Relaxed structures from a DFT study of these cases:
- W in place of one Ni atom in the top plane of the Ni-terminated δ-Ni2Si(100) surface; axes b < a < c
- W in place of one Ni atom 0.7 Å below the Ni-terminated δ-Ni2Si(100) surface; axes b < a < c
- W in place of one Ni atom 3.8 Å below the Ni-terminated δ-Ni2Si(100) surface; axes b < a < c
- W in place of one Ni atom 4.4 Å below the Ni-terminated δ-Ni2Si(100) surface; axes b < a < c

They can include metastable forms, forms that only their symmetry keeps from distorting, and reference structures, such as a clean host or a free molecule. Many lattices were held, and may come from another functional. Learned potentials proposed many of the starting structures, and made any amorphous part.

A slab (39 Ni, 20 Si and 1 W atoms), relaxed in rev-vdW-DF2 with the first 24 atoms held:
60
Lattice="7.9554 0 0 -3.4654 6.5672 0 0 0 25.6" pbc="T T F"
Ni 0.833 1.489 5.5
Ni -0.9 4.773 5.5
Ni 3.056 2.662 6.145
Ni 1.323 5.945 6.145
Si 6.811 0.446 6.372
Si 5.078 3.729 6.372
Si 2.833 0.446 6.732
Si 1.101 3.729 6.732
Ni -0.922 2.662 6.958
Ni -2.655 5.945 6.958
Ni 4.811 1.489 7.603
Ni 3.078 4.773 7.603
Ni 1.412 1.794 8.006
Ni -0.321 5.078 8.006
Ni 7.145 0.622 8.652
Ni 5.412 3.905 8.652
Si 3.39 2.838 8.878
Si 1.657 6.122 8.878
Si -0.588 2.838 9.238
Si -2.321 6.122 9.238
Ni 3.167 0.622 9.464
Ni 1.434 3.905 9.464
Ni 5.39 1.794 10.109
Ni 3.657 5.078 10.109
Ni 0.822 1.488 10.527
Ni -0.907 4.764 10.528
Ni 3.055 2.661 11.141
Ni 1.321 5.947 11.139
Si 6.813 0.448 11.388
Si 5.081 3.729 11.39
Si 2.829 0.443 11.749
Si 1.09 3.726 11.75
Ni -0.92 2.664 12.026
Ni -2.652 5.947 12.009
Ni 4.797 1.48 12.607
Ni 3.064 4.769 12.578
Ni 1.396 1.779 13.015
Ni -0.344 5.076 13.018
Ni 7.12 0.624 13.648
Ni 5.398 3.884 13.652
Si 3.371 2.837 13.899
Si 1.647 6.111 13.91
Si -0.659 2.801 14.35
Si -2.371 6.097 14.315
Ni 3.131 0.602 14.482
Ni 1.382 3.882 14.453
Ni 3.595 5.047 15.021
Ni 5.291 1.74 15.147
Ni 0.889 1.525 15.524
Ni -0.853 4.796 15.535
Ni 3.039 2.636 16.13
Ni 1.289 5.943 16.143
Ni -2.719 5.928 16.669
Si 2.699 0.375 16.842
Si 6.791 0.392 16.85
Ni -0.929 2.648 16.757
Si 1.088 3.719 16.786
Si 5.046 3.76 16.813
Ni 3.034 4.736 17.424
W 4.734 1.47 17.613

A slab (39 Ni, 20 Si and 1 W atoms), relaxed in rev-vdW-DF2 with the first 24 atoms held:
60
Lattice="7.9554 0 0 -3.4654 6.5672 0 0 0 25.6" pbc="T T F"
Ni 0.833 1.489 5.5
Ni -0.9 4.773 5.5
Ni 3.056 2.662 6.145
Ni 1.323 5.945 6.145
Si 6.811 0.446 6.372
Si 5.078 3.729 6.372
Si 2.833 0.446 6.732
Si 1.101 3.729 6.732
Ni -0.922 2.662 6.958
Ni -2.655 5.945 6.958
Ni 4.811 1.489 7.603
Ni 3.078 4.773 7.603
Ni 1.412 1.794 8.006
Ni -0.321 5.078 8.006
Ni 7.145 0.622 8.652
Ni 5.412 3.905 8.652
Si 3.39 2.838 8.878
Si 1.657 6.122 8.878
Si -0.588 2.838 9.238
Si -2.321 6.122 9.238
Ni 3.167 0.622 9.464
Ni 1.434 3.905 9.464
Ni 5.39 1.794 10.109
Ni 3.657 5.078 10.109
Ni 0.82 1.497 10.535
Ni -0.916 4.748 10.527
Ni 3.053 2.662 11.12
Ni 1.324 5.946 11.146
Si 6.805 0.452 11.38
Si 5.078 3.713 11.438
Si 2.823 0.454 11.726
Si 1.105 3.716 11.765
Ni -2.661 5.945 11.981
Ni -0.909 2.661 12.064
Ni 4.765 1.503 12.61
Ni 3.087 4.726 12.585
Ni -0.329 5.106 12.974
Ni 1.422 1.753 13.054
Ni 7.127 0.61 13.627
Ni 5.443 3.911 13.718
Si 1.623 6.111 13.87
Si 3.459 2.843 14.053
Si -2.34 6.143 14.247
Si -0.621 2.771 14.404
Ni 1.447 3.843 14.407
Ni 3.126 0.628 14.56
Ni 3.558 5.098 15.033
Ni 5.362 1.696 15.088
Ni -0.661 4.823 15.391
Ni 0.764 1.448 15.744
Ni 1.349 5.908 16.095
Ni 3.065 2.626 16.298
Si 1.011 3.69 16.747
W -2.604 5.399 16.672
Ni -1.217 2.894 16.806
Si 2.828 0.382 16.923
Si 6.834 0.485 16.852
Ni 2.973 4.821 17.485
Ni 4.825 1.249 17.553
Si 4.7 3.374 17.908

A slab (39 Ni, 20 Si and 1 W atoms), relaxed in rev-vdW-DF2 with the first 24 atoms held:
60
Lattice="7.9554 0 0 -3.4654 6.5672 0 0 0 25.6" pbc="T T F"
Ni 0.833 1.489 5.5
Ni -0.9 4.773 5.5
Ni 3.056 2.662 6.145
Ni 1.323 5.945 6.145
Si 6.811 0.446 6.372
Si 5.078 3.729 6.372
Si 2.833 0.446 6.732
Si 1.101 3.729 6.732
Ni -0.922 2.662 6.958
Ni -2.655 5.945 6.958
Ni 4.811 1.489 7.603
Ni 3.078 4.773 7.603
Ni 1.412 1.794 8.006
Ni -0.321 5.078 8.006
Ni 7.145 0.622 8.652
Ni 5.412 3.905 8.652
Si 3.39 2.838 8.878
Si 1.657 6.122 8.878
Si -0.588 2.838 9.238
Si -2.321 6.122 9.238
Ni 3.167 0.622 9.464
Ni 1.434 3.905 9.464
Ni 5.39 1.794 10.109
Ni 3.657 5.078 10.109
Ni 0.825 1.485 10.523
Ni -0.917 4.763 10.527
Ni 1.32 5.944 11.144
Ni 3.041 2.654 11.152
Si 6.826 0.454 11.329
Si 5.077 3.729 11.445
Si 2.831 0.429 11.748
Si 1.085 3.737 11.748
Ni -0.924 2.682 12.036
Ni -2.639 5.933 12.036
Ni 4.844 1.467 12.588
Ni 3.079 4.813 12.588
Ni 1.323 1.749 12.985
Ni -0.374 5.051 13.042
Ni 7.162 0.632 13.551
Si 3.183 2.73 13.647
Si 1.674 6.132 13.916
W 5.312 3.854 13.993
Si -0.477 2.757 14.402
Si -2.326 6.262 14.402
Ni 3.227 0.613 14.457
Ni 1.46 3.961 14.457
Ni 5.545 1.538 15.133
Ni 3.532 5.353 15.133
Ni 1.187 1.677 15.589
Ni -0.713 4.873 15.643
Ni 3.376 2.832 15.897
Ni 1.36 5.965 16.27
Si 5.276 3.835 16.741
Si 2.95 0.626 16.799
Ni -0.743 2.63 16.768
Si 1.315 3.725 16.8
Ni -2.582 6.114 16.768
Si 6.772 0.426 17.039
Ni 4.884 1.667 17.473
Ni 3.265 4.735 17.473

A slab (39 Ni, 20 Si and 1 W atoms), relaxed in rev-vdW-DF2 with the first 24 atoms held:
60
Lattice="7.9554 0 0 -3.4654 6.5672 0 0 0 25.6" pbc="T T F"
Ni 0.833 1.489 5.5
Ni -0.9 4.773 5.5
Ni 3.056 2.662 6.145
Ni 1.323 5.945 6.145
Si 6.811 0.446 6.372
Si 5.078 3.729 6.372
Si 2.833 0.446 6.732
Si 1.101 3.729 6.732
Ni -0.922 2.662 6.958
Ni -2.655 5.945 6.958
Ni 4.811 1.489 7.603
Ni 3.078 4.773 7.603
Ni 1.412 1.794 8.006
Ni -0.321 5.078 8.006
Ni 7.145 0.622 8.652
Ni 5.412 3.905 8.652
Si 3.39 2.838 8.878
Si 1.657 6.122 8.878
Si -0.588 2.838 9.238
Si -2.321 6.122 9.238
Ni 3.167 0.622 9.464
Ni 1.434 3.905 9.464
Ni 5.39 1.794 10.109
Ni 3.657 5.078 10.109
Ni 0.79 1.466 10.571
Ni -0.948 4.747 10.562
Ni 3.063 2.665 11.132
Ni 1.316 5.941 11.108
Si 6.763 0.421 11.475
Si 5.052 3.716 11.477
Si 2.78 0.47 11.69
Si 1.091 3.672 11.691
Ni -0.957 2.643 12.081
Ni -2.69 5.928 12.081
Ni 4.732 1.43 12.674
Ni 2.986 4.74 12.675
Ni 1.468 1.824 13.1
W -0.272 5.103 13.196
Ni 7.204 0.653 13.722
Ni 5.411 3.905 13.738
Si 3.414 2.85 14.068
Si 1.778 6.184 14.139
Si -0.604 2.819 14.444
Si -2.347 6.12 14.444
Ni 3.144 0.66 14.707
Ni 1.454 3.864 14.708
Ni 5.385 1.781 15.17
Ni 3.644 5.082 15.171
Ni 0.899 1.524 15.696
Ni -0.842 4.803 15.789
Ni 3.06 2.663 16.307
Ni 1.269 5.917 16.327
Si 6.728 0.402 16.924
Ni -0.94 2.64 16.873
Ni -2.683 5.943 16.874
Si 2.803 0.469 17
Si 1.104 3.691 17.001
Si 5.015 3.696 17.001
Ni 4.796 1.476 17.576
Ni 3.059 4.767 17.576
